Relaxed crystal structures

Pb3MoO6 (C2/c), relaxed in r2SCAN+rVV10:
{"group": "C2/c", "cell": {"a": 12.641, "b": 8.235, "c": 14.21, "beta": 115.44}, "sites": [["Pb", "8f", 0.0766, 0.1245, 0.1185], ["Pb", "8f", 0.1588, 0.4227, 0.3744], ["Pb", "8f", 0.1645, 0.1504, 0.8788], ["Mo", "8f", 0.0893, 0.3732, 0.6002], ["O", "8f", 0.0556, 0.1541, 0.554], ["O", "8f", 0.0549, 0.4054, 0.081], ["O", "8f", 0.0487, 0.3609, 0.8737], ["O", "8f", 0.1937, 0.3537, 0.7302], ["O", "8f", 0.1951, 0.3883, 0.5406], ["O", "8f", 0.2096, 0.1332, 0.0548]]}

Sn3MoO6 (C2/c), relaxed in r2SCAN+rVV10:
{"group": "C2/c", "cell": {"a": 12.681, "b": 7.997, "c": 13.744, "beta": 111.25}, "sites": [["Sn", "8f", 0.0724, 0.1248, 0.1156], ["Sn", "8f", 0.16, 0.4359, 0.3719], ["Sn", "8f", 0.1666, 0.1473, 0.8865], ["Mo", "8f", 0.0812, 0.3696, 0.5933], ["O", "8f", 0.0427, 0.1453, 0.5431], ["O", "8f", 0.0468, 0.4023, 0.0831], ["O", "8f", 0.0639, 0.3551, 0.8803], ["O", "8f", 0.171, 0.3387, 0.7214], ["O", "8f", 0.1859, 0.3909, 0.5302], ["O", "8f", 0.2107, 0.14, 0.0601]]}

Ge3WO6 (C2/c), relaxed in r2SCAN+rVV10:
{"group": "C2/c", "cell": {"a": 11.962, "b": 8.152, "c": 13.41, "beta": 111.47}, "sites": [["Ge", "8f", 0.0691, 0.1624, 0.1077], ["Ge", "8f", 0.1771, 0.459, 0.3844], ["Ge", "8f", 0.1605, 0.1717, 0.89], ["W", "8f", 0.0879, 0.3701, 0.592], ["O", "8f", 0.0424, 0.1574, 0.5386], ["O", "8f", 0.0501, 0.4006, 0.0839], ["O", "8f", 0.0689, 0.3634, 0.881], ["O", "8f", 0.1822, 0.3355, 0.7231], ["O", "8f", 0.1974, 0.4029, 0.5268], ["O", "8f", 0.2049, 0.1554, 0.0554]]}

Pb3WO6 (C2/c), relaxed in r2SCAN+rVV10:
{"group": "C2/c", "cell": {"a": 12.394, "b": 8.343, "c": 14.226, "beta": 117.19}, "sites": [["Pb", "8f", 0.0731, 0.1254, 0.1193], ["Pb", "8f", 0.166, 0.4213, 0.3766], ["Pb", "8f", 0.1651, 0.155, 0.8755], ["W", "8f", 0.0897, 0.3768, 0.5982], ["O", "8f", 0.0704, 0.1573, 0.5622], ["O", "8f", 0.0515, 0.3987, 0.0731], ["O", "8f", 0.0445, 0.3657, 0.871], ["O", "8f", 0.2033, 0.3752, 0.733], ["O", "8f", 0.2042, 0.3978, 0.5445], ["O", "8f", 0.2032, 0.1343, 0.0506]]}

Ge3MoO6 (C2/c), relaxed in r2SCAN+rVV10:
{"group": "C2/c", "cell": {"a": 11.951, "b": 8.137, "c": 13.464, "beta": 111.42}, "sites": [["Ge", "8f", 0.0687, 0.1659, 0.1074], ["Ge", "8f", 0.1747, 0.4613, 0.383], ["Ge", "8f", 0.1582, 0.1688, 0.8929], ["Mo", "8f", 0.0908, 0.3705, 0.5927], ["O", "8f", 0.0413, 0.1594, 0.5384], ["O", "8f", 0.0516, 0.4021, 0.087], ["O", "8f", 0.0688, 0.3621, 0.8809], ["O", "8f", 0.1836, 0.335, 0.7214], ["O", "8f", 0.197, 0.4035, 0.5256], ["O", "8f", 0.2051, 0.1567, 0.0562]]}
